Relaxed structures: P63/mmc MoS2(0001) on Pnma SrZnO2(100)

4 cells of MoS2(0001) on 1 of SrZnO2(100), with [11-20] along [010]; the film is strained by +5.0% and +2.9% in the plane and −1.6% along its normal. The learned potential PET-MAD placed the film on the substrate, for up to three pairs of terminations. DFT then relaxed up to 6 Å on each side of the interface, with the rest of the substrate held and the rest of the film rigid, and the same atoms of each slab alone.

The interface (16 Mo, 28 O, 32 S, 14 Sr and 14 Zn atoms), relaxed in r2SCAN+rVV10:
104
Lattice="3.3329 0 0 0 11.318 0 0 0 57.6" pbc="T T F"
O 0.835 5.927 6.741
Zn 2.503 6.968 6.834
Sr 2.502 4.058 7.402
O 2.496 8.292 8.107
O 0.835 2.784 8.508
Zn 2.501 9.787 9.298
Sr 0.833 7.146 9.537
O 2.5 5.163 9.676
O 0.834 10.802 9.728
Sr 2.5 1.43 9.986
Zn 0.834 4.127 10.008
O 2.498 8.424 10.921
O 0.832 2.89 11.464
Sr 0.833 9.835 12.245
Zn 2.5 7.133 12.358
O 2.5 0.456 12.564
O 0.833 6.115 12.678
Zn 0.833 1.474 12.884
Sr 2.5 4.171 12.956
O 2.5 8.575 13.779
O 0.833 2.743 14.358
Sr 0.833 7.147 15.181
Zn 2.5 9.844 15.253
O 2.5 5.202 15.459
O 0.833 10.861 15.573
Zn 0.833 4.185 15.78
Sr 2.5 1.488 15.852
O 2.5 8.402 16.674
O 0.833 2.916 17.254
Zn 2.5 7.133 18.149
Sr 0.833 9.83 18.076
O 2.5 0.456 18.355
O 0.833 6.115 18.469
Zn 0.833 1.474 18.675
Sr 2.5 4.171 18.748
O 2.5 8.575 19.57
O 0.833 2.743 20.149
Sr 0.833 7.147 20.972
Zn 2.5 9.844 21.044
O 2.5 5.202 21.25
O 0.833 10.861 21.364
Zn 0.833 4.168 21.545
Sr 2.5 1.469 21.683
O 2.5 8.432 22.456
O 0.833 2.89 23.003
Zn 2.5 7.176 23.91
Sr 0.833 9.861 23.933
O 2.5 0.5 24.174
O 0.833 6.148 24.204
Sr 2.5 4.187 24.395
Zn 0.833 1.509 24.603
O 2.5 8.521 25.395
O 0.833 2.972 25.812
Sr 0.833 7.253 26.532
O 2.5 5.336 26.977
Zn 0.833 4.266 27.118
S 2.503 1.338 29.54
S 2.503 7.035 29.548
S 0.837 9.832 29.55
S 0.836 4.149 29.573
Mo 0.837 6.071 31.049
Mo 0.837 0.409 31.062
Mo 2.503 3.217 31.072
Mo 2.503 8.908 31.079
S 2.503 1.335 32.584
S 0.836 4.175 32.576
S 2.503 6.999 32.571
S 0.837 9.842 32.589
S 0.837 0.419 35.666
S 2.503 3.249 35.666
S 0.837 6.078 35.666
S 2.503 8.908 35.666
Mo 2.503 1.358 37.189
Mo 0.836 4.188 37.189
Mo 2.503 7.017 37.189
Mo 0.836 9.847 37.189
S 0.835 0.42 38.712
S 2.501 3.25 38.712
S 0.835 6.079 38.712
S 2.501 8.909 38.712
S 2.503 1.357 41.768
S 0.837 4.186 41.768
S 2.503 7.016 41.768
S 0.837 9.845 41.768
Mo 0.837 0.417 43.289
Mo 2.504 3.247 43.289
Mo 0.837 6.077 43.289
Mo 2.504 8.906 43.289
S 2.503 1.357 44.811
S 0.837 4.187 44.811
S 2.503 7.016 44.811
S 0.837 9.846 44.811
S 0.84 0.422 47.85
S 2.506 3.251 47.85
S 0.84 6.081 47.85
S 2.506 8.91 47.85
Mo 2.506 1.361 49.373
Mo 0.84 4.191 49.373
Mo 2.506 7.021 49.373
Mo 0.84 9.85 49.373
S 0.839 0.424 50.894
S 2.506 3.253 50.894
S 0.839 6.083 50.894
S 2.506 8.912 50.894

The strained slab of P63/mmc MoS2(0001) alone (16 Mo and 32 S atoms), relaxed in r2SCAN+rVV10:
48
Lattice="3.3329 0 0 0 11.318 0 0 0 34.56" pbc="T T F"
S 2.505 1.318 6.613
S 0.838 4.147 6.613
S 2.505 6.977 6.613
S 0.838 9.806 6.613
Mo 0.838 0.38 8.129
Mo 2.505 3.209 8.13
Mo 0.838 6.039 8.129
Mo 2.505 8.868 8.13
S 2.505 1.317 9.646
S 0.838 4.147 9.646
S 2.505 6.976 9.646
S 0.838 9.806 9.646
S 0.836 0.387 12.707
S 2.502 3.216 12.707
S 0.836 6.046 12.707
S 2.502 8.876 12.707
Mo 2.502 1.326 14.23
Mo 0.835 4.155 14.23
Mo 2.502 6.985 14.23
Mo 0.835 9.815 14.23
S 0.834 0.388 15.754
S 2.5 3.218 15.754
S 0.834 6.047 15.754
S 2.5 8.877 15.754
S 2.502 1.324 18.81
S 0.836 4.154 18.81
S 2.502 6.983 18.81
S 0.836 9.813 18.81
Mo 0.836 0.385 20.331
Mo 2.503 3.215 20.331
Mo 0.836 6.044 20.331
Mo 2.503 8.874 20.331
S 2.502 1.325 21.852
S 0.836 4.154 21.852
S 2.502 6.984 21.852
S 0.836 9.813 21.852
S 0.839 0.39 24.891
S 2.505 3.219 24.891
S 0.839 6.049 24.891
S 2.505 8.878 24.891
Mo 2.505 1.329 26.414
Mo 0.838 4.159 26.414
Mo 2.505 6.988 26.414
Mo 0.838 9.818 26.414
S 0.838 0.392 27.936
S 2.505 3.221 27.936
S 0.838 6.051 27.936
S 2.505 8.88 27.936

The interface (16 Mo, 28 O, 32 S, 14 Sr and 14 Zn atoms), relaxed in r2SCAN+rVV10:
104
Lattice="3.3329 0 0 0 11.318 0 0 0 57.6" pbc="T T F"
O 2.501 0.58 6.708
Sr 0.835 10.023 6.93
Zn 0.835 1.593 7.092
O 2.5 8.606 7.887
O 0.831 2.663 8.565
Sr 0.831 7.117 9.311
Zn 2.5 9.799 9.461
O 0.833 10.814 9.537
O 2.499 5.306 9.717
Zn 0.834 4.197 9.751
Sr 2.499 1.556 9.969
O 2.496 8.426 10.826
O 0.832 2.927 11.369
Sr 0.832 9.834 12.231
Zn 2.5 7.133 12.252
O 2.5 0.456 12.458
O 0.833 6.115 12.572
Zn 0.833 1.474 12.778
Sr 2.5 4.171 12.851
O 2.5 8.575 13.673
O 0.833 2.743 14.253
Sr 0.833 7.147 15.075
Zn 2.5 9.844 15.148
O 2.5 5.202 15.354
O 0.833 10.861 15.468
Sr 2.5 1.488 15.746
Zn 0.833 4.185 15.674
O 2.5 8.402 16.569
O 0.833 2.916 17.148
Zn 2.5 7.133 18.043
Sr 0.833 9.83 17.971
O 2.5 0.456 18.249
O 0.833 6.115 18.363
Zn 0.833 1.474 18.569
Sr 2.5 4.171 18.642
O 2.5 8.575 19.464
O 0.833 2.743 20.044
Sr 0.833 7.147 20.866
Zn 2.5 9.844 20.939
O 2.5 5.202 21.145
O 0.833 10.861 21.259
Sr 2.5 1.496 21.491
Zn 0.833 4.222 21.451
O 2.5 8.401 22.353
O 0.834 2.93 22.891
Sr 0.834 9.814 23.74
O 0.834 6.056 23.985
Zn 2.5 7.149 23.97
O 2.502 0.515 24.105
Zn 0.835 1.533 24.253
Sr 2.501 4.208 24.376
O 2.501 8.674 25.152
O 0.836 2.743 25.802
Zn 2.503 9.759 26.624
Sr 2.503 1.395 26.843
O 0.837 10.77 26.907
S 0.849 6.613 29.546
S 2.515 9.444 29.541
S 0.848 0.99 29.592
S 2.515 3.779 29.578
Mo 2.515 0.015 31.07
Mo 0.849 2.866 31.114
Mo 2.516 5.688 31.07
Mo 0.849 8.507 31.057
S 0.849 0.944 32.6
S 2.515 3.811 32.616
S 0.849 6.628 32.582
S 2.515 9.439 32.575
S 2.517 0.036 35.681
S 0.851 2.866 35.681
S 2.517 5.695 35.681
S 0.851 8.525 35.681
Mo 0.85 0.975 37.204
Mo 2.517 3.805 37.204
Mo 0.85 6.634 37.204
Mo 2.517 9.464 37.204
S 2.515 0.037 38.727
S 0.848 2.867 38.727
S 2.515 5.696 38.727
S 0.848 8.526 38.727
S 0.85 0.974 41.783
S 2.517 3.803 41.783
S 0.85 6.633 41.783
S 2.517 9.462 41.783
Mo 2.517 0.035 43.304
Mo 0.851 2.864 43.304
Mo 2.517 5.694 43.304
Mo 0.851 8.523 43.304
S 0.851 0.974 44.826
S 2.517 3.804 44.826
S 0.851 6.633 44.826
S 2.517 9.463 44.826
S 2.52 0.039 47.865
S 0.853 2.868 47.865
S 2.52 5.698 47.865
S 0.853 8.527 47.865
Mo 0.853 0.979 49.388
Mo 2.519 3.808 49.388
Mo 0.853 6.638 49.388
Mo 2.519 9.467 49.388
S 2.519 0.041 50.909
S 0.853 2.87 50.909
S 2.519 5.7 50.909
S 0.853 8.529 50.909
